Relaxed structures: P42/mnm GeO2(110) on Pnma YCuS2(100)

4 cells of GeO2(110) on 3 of YCuS2(100), with [1-10] along [001]; the film is strained by +2.5% and +0.1% in the plane and −0.7% along its normal. The learned potential PET-MAD placed the film on the substrate, for up to three pairs of terminations. DFT then relaxed up to 6 Å on each side of the interface, with the rest of the substrate held and the rest of the film rigid, and the same atoms of each slab alone.

The interface (18 Cu, 48 Ge, 96 O, 36 S and 18 Y atoms), relaxed in r2SCAN+rVV10:
216
Lattice="0 6.2292 0 -11.7902 0 0 0 0 51.2" pbc="T T F"
S -8.839 4.713 6.702
S -4.909 4.713 6.702
S -0.979 4.713 6.702
Y -10.805 6.043 7.758
Y -6.875 6.043 7.758
Y -2.945 6.043 7.758
Cu -8.83 3.857 8.806
Cu -4.9 3.857 8.806
Cu -0.97 3.857 8.806
S -8.843 1.51 8.909
S -4.913 1.51 8.909
S -0.983 1.51 8.909
Cu -10.807 2.311 10.033
Cu -6.877 2.311 10.033
Cu -2.947 2.311 10.033
S -10.805 4.642 10.019
S -6.875 4.642 10.019
S -2.945 4.642 10.019
Y -8.842 6.207 11.242
Y -4.912 6.207 11.242
Y -0.982 6.207 11.242
S -10.808 1.491 12.175
S -6.878 1.491 12.175
S -2.948 1.491 12.175
S -8.843 4.606 13.406
S -4.913 4.606 13.406
S -0.983 4.606 13.406
Y -10.808 3.086 14.347
Y -6.878 3.086 14.347
Y -2.948 3.086 14.347
Cu -8.843 5.463 15.522
Cu -4.913 5.463 15.522
Cu -0.983 5.463 15.522
S -8.843 1.57 15.626
S -4.913 1.57 15.626
S -0.983 1.57 15.626
S -10.808 4.659 16.654
S -6.878 4.659 16.654
S -2.948 4.659 16.654
Cu -10.808 0.766 16.758
Cu -6.878 0.766 16.758
Cu -2.948 0.766 16.758
Y -8.843 3.143 17.933
Y -4.913 3.143 17.933
Y -0.983 3.143 17.933
S -10.808 1.623 18.874
S -6.878 1.623 18.874
S -2.948 1.623 18.874
S -8.843 4.738 20.105
S -4.913 4.738 20.105
S -0.983 4.738 20.105
Y -6.878 0.043 21.039
Y -10.792 0.032 21.054
Y -2.963 0.032 21.053
Cu -8.869 3.788 22.163
Cu -4.888 3.788 22.163
Cu -0.983 3.859 22.21
S -8.836 1.452 22.372
S -4.921 1.451 22.373
S -0.983 1.526 22.438
Cu -6.879 2.377 23.19
Cu -10.765 2.402 23.307
Cu -2.991 2.401 23.307
S -6.878 4.669 23.271
S -10.81 4.71 23.362
S -2.945 4.71 23.361
Y -0.983 6.106 24.696
Y -8.741 5.804 24.947
Y -5.014 5.811 24.938
S -10.546 1.491 25.422
S -6.881 1.531 25.355
S -3.21 1.493 25.423
O -9.83 4.733 26.6
O -6.887 4.745 26.56
O -3.939 4.732 26.592
O -0.992 4.836 26.556
O -8.412 0.387 27.678
O -5.361 0.389 27.677
Ge -9.883 1.619 27.747
Ge -6.887 1.602 27.678
Ge -3.889 1.621 27.749
O -11.376 2.834 27.836
O -8.391 2.795 27.755
O -5.382 2.795 27.752
O -2.397 2.836 27.842
Ge -11.321 4.736 27.771
Ge -8.357 4.677 27.811
Ge -5.412 4.678 27.806
Ge -2.454 4.737 27.77
O -11.378 0.415 27.901
O -2.395 0.415 27.901
Ge -0.991 1.637 28.051
O -9.842 4.716 29.011
O -6.882 4.722 29.009
O -3.93 4.712 29.014
O -0.993 4.696 29.018
O -6.886 1.583 29.63
O -9.835 1.599 29.668
O -3.935 1.607 29.669
O -0.99 1.625 29.806
Ge -11.28 1.605 30.941
Ge -8.351 1.601 30.859
Ge -5.42 1.601 30.858
Ge -2.49 1.605 30.942
O -11.3 3.508 30.92
O -8.356 3.5 30.891
O -5.414 3.501 30.884
O -2.471 3.508 30.914
Ge -9.837 4.718 30.89
Ge -6.885 4.715 30.899
Ge -3.934 4.719 30.89
Ge -0.99 4.715 30.892
O -11.307 5.933 30.908
O -8.359 5.929 30.888
O -5.412 5.93 30.887
O -2.462 5.932 30.911
O -9.833 1.605 32.096
O -6.886 1.605 32.096
O -3.938 1.605 32.096
O -0.99 1.605 32.096
O -9.833 4.719 32.782
O -6.886 4.719 32.782
O -3.938 4.719 32.782
O -0.99 4.719 32.782
O -11.307 0.393 33.984
O -8.359 0.393 33.984
O -5.412 0.393 33.984
O -2.464 0.393 33.984
Ge -9.833 1.605 33.984
Ge -6.886 1.605 33.984
Ge -3.938 1.605 33.984
Ge -0.99 1.605 33.984
O -11.307 2.816 33.984
O -8.359 2.816 33.984
O -5.412 2.816 33.984
O -2.464 2.816 33.984
Ge -11.307 4.719 33.984
Ge -8.359 4.719 33.984
Ge -5.412 4.719 33.984
Ge -2.464 4.719 33.984
O -9.833 4.719 35.187
O -6.886 4.719 35.187
O -3.938 4.719 35.187
O -0.99 4.719 35.187
O -9.833 1.605 35.873
O -6.886 1.605 35.873
O -3.938 1.605 35.873
O -0.99 1.605 35.873
Ge -11.307 1.605 37.075
Ge -8.359 1.605 37.075
Ge -5.412 1.605 37.075
Ge -2.464 1.605 37.075
O -11.307 3.508 37.075
O -8.359 3.508 37.075
O -5.412 3.508 37.075
O -2.464 3.508 37.075
Ge -9.833 4.719 37.075
Ge -6.886 4.719 37.075
Ge -3.938 4.719 37.075
Ge -0.99 4.719 37.075
O -11.307 5.931 37.075
O -8.359 5.931 37.075
O -5.412 5.931 37.075
O -2.464 5.931 37.075
O -9.833 1.605 38.278
O -6.886 1.605 38.278
O -3.938 1.605 38.278
O -0.99 1.605 38.278
O -9.833 4.719 38.964
O -6.886 4.719 38.964
O -3.938 4.719 38.964
O -0.99 4.719 38.964
Ge -11.307 4.718 40.109
Ge -8.359 4.718 40.109
Ge -5.412 4.718 40.109
Ge -2.464 4.718 40.109
O -11.307 0.376 40.157
O -8.359 0.376 40.157
O -5.411 0.376 40.157
O -2.464 0.376 40.157
Ge -9.833 1.603 40.212
Ge -6.886 1.603 40.212
Ge -3.938 1.603 40.212
Ge -0.991 1.603 40.212
O -11.307 2.83 40.162
O -8.359 2.83 40.162
O -5.412 2.83 40.162
O -2.464 2.83 40.162
O -9.834 4.718 41.341
O -6.886 4.718 41.341
O -3.939 4.718 41.341
O -0.991 4.718 41.341
O -9.832 1.599 42.07
O -6.885 1.599 42.07
O -3.937 1.599 42.07
O -0.99 1.599 42.07
Ge -9.836 4.718 43.133
Ge -6.888 4.718 43.133
Ge -3.941 4.718 43.133
Ge -0.993 4.718 43.133
Ge -11.311 1.602 43.439
Ge -8.364 1.602 43.439
Ge -5.416 1.602 43.439
Ge -2.469 1.602 43.439
O -11.308 3.564 43.414
O -8.361 3.564 43.414
O -5.413 3.564 43.414
O -2.466 3.564 43.414
O -11.31 5.869 43.422
O -8.362 5.869 43.422
O -5.415 5.869 43.422
O -2.467 5.869 43.422
O -9.838 1.607 44.493
O -6.891 1.607 44.493
O -3.943 1.607 44.493
O -0.995 1.607 44.493

The strained slab of P42/mnm GeO2(110) alone (48 Ge and 96 O atoms), relaxed in r2SCAN+rVV10:
144
Lattice="0 6.2292 0 -11.7902 0 0 0 0 32" pbc="T T F"
O -9.833 4.676 7.031
O -6.887 4.679 7.034
O -3.937 4.674 7.044
O -0.99 4.674 7.038
O -11.309 0.406 8.128
O -8.362 0.407 8.13
O -5.418 0.409 8.132
O -2.468 0.406 8.128
O -11.311 2.716 8.13
O -8.364 2.718 8.129
O -5.414 2.718 8.133
O -2.468 2.717 8.132
Ge -11.305 4.676 8.085
Ge -8.361 4.677 8.085
Ge -5.416 4.678 8.088
Ge -2.462 4.676 8.091
Ge -9.836 1.563 8.401
Ge -6.89 1.565 8.402
Ge -3.942 1.561 8.403
Ge -0.994 1.561 8.401
O -9.833 4.68 9.464
O -6.888 4.682 9.464
O -3.94 4.676 9.46
O -0.983 4.677 9.461
O -9.834 1.562 10.193
O -6.888 1.565 10.194
O -3.941 1.563 10.194
O -0.992 1.565 10.193
Ge -9.837 4.677 11.312
Ge -6.889 4.68 11.312
Ge -3.941 4.678 11.31
Ge -0.995 4.678 11.311
Ge -11.309 1.565 11.421
Ge -8.361 1.565 11.422
Ge -5.414 1.565 11.421
Ge -2.466 1.564 11.421
O -11.313 3.453 11.374
O -8.362 3.453 11.377
O -5.416 3.454 11.375
O -2.468 3.452 11.377
O -11.311 5.905 11.369
O -8.364 5.906 11.37
O -5.414 5.905 11.372
O -2.469 5.905 11.377
O -9.835 1.565 12.566
O -6.888 1.565 12.566
O -3.94 1.565 12.566
O -0.993 1.565 12.566
O -9.835 4.679 13.252
O -6.888 4.679 13.252
O -3.94 4.679 13.252
O -0.993 4.679 13.252
O -11.309 0.353 14.455
O -8.361 0.353 14.455
O -5.414 0.353 14.455
O -2.466 0.353 14.455
Ge -9.835 1.565 14.455
Ge -6.888 1.565 14.455
Ge -3.94 1.565 14.455
Ge -0.993 1.565 14.455
O -11.309 2.776 14.455
O -8.361 2.776 14.455
O -5.414 2.776 14.455
O -2.466 2.776 14.455
Ge -11.309 4.679 14.455
Ge -8.361 4.679 14.455
Ge -5.414 4.679 14.455
Ge -2.466 4.679 14.455
O -9.835 4.679 15.657
O -6.888 4.679 15.657
O -3.94 4.679 15.657
O -0.993 4.679 15.657
O -9.835 1.565 16.343
O -6.888 1.565 16.343
O -3.94 1.565 16.343
O -0.993 1.565 16.343
Ge -11.309 1.565 17.546
Ge -8.361 1.565 17.546
Ge -5.414 1.565 17.546
Ge -2.466 1.565 17.546
O -11.309 3.468 17.546
O -8.361 3.468 17.546
O -5.414 3.468 17.546
O -2.466 3.468 17.546
Ge -9.835 4.679 17.546
Ge -6.888 4.679 17.546
Ge -3.94 4.679 17.546
Ge -0.993 4.679 17.546
O -11.309 5.891 17.546
O -8.361 5.891 17.546
O -5.414 5.891 17.546
O -2.466 5.891 17.546
O -9.835 1.565 18.748
O -6.888 1.565 18.748
O -3.94 1.565 18.748
O -0.993 1.565 18.748
O -9.835 4.679 19.434
O -6.888 4.679 19.434
O -3.94 4.679 19.434
O -0.993 4.679 19.434
O -11.309 0.336 20.628
O -8.361 0.336 20.628
O -5.414 0.336 20.628
O -2.466 0.336 20.628
O -11.309 2.791 20.632
O -8.361 2.791 20.632
O -5.414 2.791 20.632
O -2.466 2.791 20.632
Ge -11.309 4.678 20.58
Ge -8.362 4.678 20.58
Ge -5.414 4.678 20.58
Ge -2.466 4.678 20.58
Ge -9.835 1.564 20.683
Ge -6.888 1.564 20.683
Ge -3.94 1.564 20.683
Ge -0.993 1.564 20.683
O -9.836 4.679 21.812
O -6.889 4.679 21.812
O -3.941 4.679 21.812
O -0.993 4.679 21.812
O -9.835 1.559 22.54
O -6.887 1.559 22.54
O -3.939 1.559 22.54
O -0.992 1.559 22.54
Ge -9.838 4.678 23.603
Ge -6.891 4.678 23.603
Ge -3.943 4.678 23.603
Ge -0.995 4.678 23.603
Ge -11.313 1.562 23.91
Ge -8.366 1.562 23.91
Ge -5.418 1.562 23.91
Ge -2.471 1.562 23.91
O -11.311 3.524 23.884
O -8.363 3.524 23.884
O -5.415 3.524 23.884
O -2.468 3.524 23.884
O -11.312 5.829 23.892
O -8.365 5.829 23.892
O -5.417 5.829 23.892
O -2.47 5.829 23.892
O -9.84 1.567 24.963
O -6.893 1.567 24.963
O -3.945 1.567 24.963
O -0.998 1.567 24.963
